Relaxed structures: Fm-3m LiF(100) on Cmce Ba2PdF6(100)

5 cells of LiF(100) on 1 of Ba2PdF6(100), with [031] along [001]; the film is strained by −2.1% and −2.1% in the plane and +1.7% along its normal. The learned potential PET-MAD placed the film on the substrate, for up to three pairs of terminations. DFT then relaxed up to 6 Å on each side of the interface, with the rest of the substrate held and the rest of the film rigid, and the same atoms of each slab alone.

The interface (12 Ba, 81 F, 45 Li and 6 Pd atoms), relaxed in r2SCAN+rVV10:
144
Lattice="6.1398 0 0 0 6.141 0 0 0 57.6" pbc="T T F"
F 1.495 1.486 7.222
F 4.655 4.646 7.227
Ba 0.005 3.067 8.445
Ba 3.072 6.137 8.445
F 5.14 1 9.791
F 2.086 2.078 9.849
F 1.003 5.144 9.786
F 4.071 4.059 9.855
Pd 0.001 0 11.2
Pd 3.074 3.067 11.229
F 5.154 0.982 12.615
F 2.084 2.089 12.615
F 4.056 4.052 12.615
F 0.986 5.159 12.615
Ba 3.07 0 13.944
Ba 0 3.071 13.944
F 1.535 1.502 15.474
F 4.605 1.568 15.474
F 1.535 4.573 15.474
F 4.605 4.639 15.474
Ba 0 0 17.003
Ba 3.07 3.071 17.003
F 4.056 0.982 18.333
F 0.986 2.089 18.333
F 5.154 4.052 18.333
F 2.084 5.159 18.333
Pd 3.07 0 19.736
Pd 0 3.071 19.736
F 4.056 0.982 21.14
F 0.986 2.089 21.14
F 5.154 4.052 21.14
F 2.084 5.159 21.14
Ba 0 0 22.469
Ba 3.07 3.071 22.469
F 1.535 1.502 23.999
F 4.605 1.568 23.999
F 1.535 4.573 23.999
F 4.605 4.639 23.999
Ba 3.07 0 25.528
Ba 0 3.071 25.528
F 2.158 2.169 26.753
F 5.174 0.985 26.893
F 4.128 4.115 26.913
F 0.978 5.168 26.891
Pd 3.083 3.084 28.237
Pd 0.017 0.015 28.3
F 2.035 2.099 29.572
F 5.168 1.084 29.658
F 1.029 5.108 29.658
F 4.001 3.943 29.752
Ba 3.104 0.03 30.911
Ba 0.03 3.101 31.046
F 1.21 1.136 32.032
F 5.083 5.151 31.995
F 3.142 0.041 33.84
Li 5.043 5.524 33.826
Li 1.249 0.71 33.856
F 5.558 1.313 34.14
F 0.73 4.91 34.127
F 1.921 2.546 34.224
F 4.373 3.679 34.189
Li 3.728 1.865 34.301
Li 2.561 4.357 34.3
Li 0.077 3.111 34.398
F 1.316 0.652 36.206
Li 5.611 1.225 36.164
F 3.755 1.866 36.217
Li 1.913 2.48 36.216
Li 4.375 3.746 36.212
F 2.535 4.362 36.215
Li 0.674 4.998 36.16
F 4.971 5.57 36.208
Li 3.145 0.042 36.274
F 0.072 3.114 36.251
F 3.143 0.042 38.243
Li 1.294 0.656 38.229
F 5.599 1.268 38.236
Li 3.765 1.886 38.241
F 1.919 2.498 38.235
Li 0.073 3.113 38.233
F 4.366 3.727 38.236
Li 2.521 4.34 38.241
F 0.687 4.957 38.236
Li 4.992 5.568 38.229
Li 3.143 0.042 40.254
F 1.301 0.656 40.254
Li 5.599 1.27 40.254
F 3.757 1.884 40.254
Li 1.915 2.498 40.254
F 0.073 3.112 40.254
Li 4.371 3.727 40.254
F 2.529 4.341 40.254
Li 0.687 4.955 40.254
F 4.985 5.569 40.254
F 3.143 0.042 42.271
Li 1.301 0.656 42.271
F 5.599 1.27 42.271
Li 3.757 1.884 42.271
F 1.915 2.498 42.271
Li 0.073 3.112 42.271
F 4.371 3.727 42.271
Li 2.529 4.341 42.271
F 0.687 4.955 42.271
Li 4.985 5.569 42.271
Li 3.143 0.042 44.287
F 1.301 0.656 44.287
Li 5.599 1.27 44.287
F 3.757 1.884 44.287
Li 1.915 2.498 44.287
F 0.073 3.112 44.287
Li 4.371 3.727 44.287
F 2.529 4.341 44.287
Li 0.687 4.955 44.287
F 4.985 5.569 44.287
F 3.143 0.042 46.304
Li 1.301 0.656 46.304
F 5.599 1.27 46.304
Li 3.757 1.884 46.304
F 1.915 2.498 46.304
Li 0.073 3.112 46.304
F 4.371 3.727 46.304
Li 2.529 4.341 46.304
F 0.687 4.955 46.304
Li 4.985 5.569 46.304
Li 3.146 0.042 48.332
F 1.303 0.656 48.325
Li 5.602 1.27 48.332
F 3.759 1.884 48.325
Li 1.918 2.498 48.332
F 0.075 3.112 48.325
Li 4.374 3.727 48.332
F 2.531 4.341 48.325
Li 0.69 4.955 48.332
F 4.987 5.569 48.325
Li 1.304 0.654 50.296
Li 3.759 1.882 50.296
Li 0.075 3.11 50.296
Li 2.531 4.338 50.296
Li 4.987 5.566 50.296
F 3.146 0.042 50.377
F 5.602 1.27 50.377
F 1.918 2.499 50.377
F 4.374 3.727 50.377
F 0.69 4.955 50.377

The strained slab of Fm-3m LiF(100) alone (45 F and 45 Li atoms), relaxed in r2SCAN+rVV10:
90
Lattice="6.1398 0 0 0 6.141 0 0 0 30.24" pbc="T T F"
F 3.143 0.041 7.026
F 5.599 1.269 7.027
F 1.915 2.497 7.027
F 4.371 3.725 7.027
F 0.687 4.953 7.027
Li 1.302 0.653 7.086
Li 3.757 1.881 7.085
Li 0.073 3.11 7.086
Li 2.529 4.339 7.085
Li 4.984 5.567 7.086
Li 3.142 0.041 9.06
F 1.301 0.655 9.066
Li 5.598 1.269 9.054
F 3.757 1.884 9.066
Li 1.915 2.497 9.054
F 0.073 3.111 9.066
Li 4.37 3.725 9.053
F 2.529 4.34 9.066
Li 0.686 4.953 9.053
F 4.984 5.568 9.066
F 3.142 0.042 11.084
Li 1.299 0.655 11.085
F 5.598 1.27 11.085
Li 3.756 1.884 11.085
F 1.914 2.498 11.085
Li 0.071 3.112 11.084
F 4.37 3.726 11.085
Li 2.527 4.339 11.085
F 0.686 4.955 11.085
Li 4.984 5.567 11.085
Li 3.141 0.042 13.103
F 1.299 0.656 13.103
Li 5.597 1.271 13.103
F 3.755 1.885 13.103
Li 1.913 2.499 13.103
F 0.071 3.113 13.103
Li 4.369 3.727 13.103
F 2.527 4.341 13.103
Li 0.685 4.955 13.103
F 4.983 5.569 13.103
F 3.141 0.042 15.12
Li 1.299 0.656 15.12
F 5.597 1.271 15.12
Li 3.755 1.885 15.12
F 1.913 2.499 15.12
Li 0.071 3.113 15.12
F 4.369 3.727 15.12
Li 2.527 4.341 15.12
F 0.685 4.955 15.12
Li 4.983 5.569 15.12
Li 3.141 0.042 17.136
F 1.299 0.656 17.136
Li 5.597 1.271 17.136
F 3.755 1.885 17.136
Li 1.913 2.499 17.136
F 0.071 3.113 17.136
Li 4.369 3.727 17.136
F 2.527 4.341 17.136
Li 0.685 4.955 17.136
F 4.983 5.569 17.136
F 3.141 0.042 19.153
Li 1.299 0.656 19.153
F 5.597 1.271 19.153
Li 3.755 1.885 19.153
F 1.913 2.499 19.153
Li 0.071 3.113 19.153
F 4.369 3.727 19.153
Li 2.527 4.341 19.153
F 0.685 4.955 19.153
Li 4.983 5.569 19.153
Li 3.144 0.042 21.182
F 1.301 0.656 21.174
Li 5.6 1.271 21.182
F 3.757 1.885 21.174
Li 1.916 2.499 21.182
F 0.073 3.113 21.174
Li 4.372 3.727 21.182
F 2.529 4.341 21.174
Li 0.688 4.955 21.182
F 4.985 5.569 21.174
Li 1.302 0.654 23.145
Li 3.758 1.882 23.145
Li 0.074 3.11 23.145
Li 2.53 4.339 23.145
Li 4.986 5.567 23.145
F 3.144 0.043 23.227
F 5.6 1.271 23.227
F 1.916 2.499 23.227
F 4.372 3.727 23.227
F 0.688 4.956 23.227
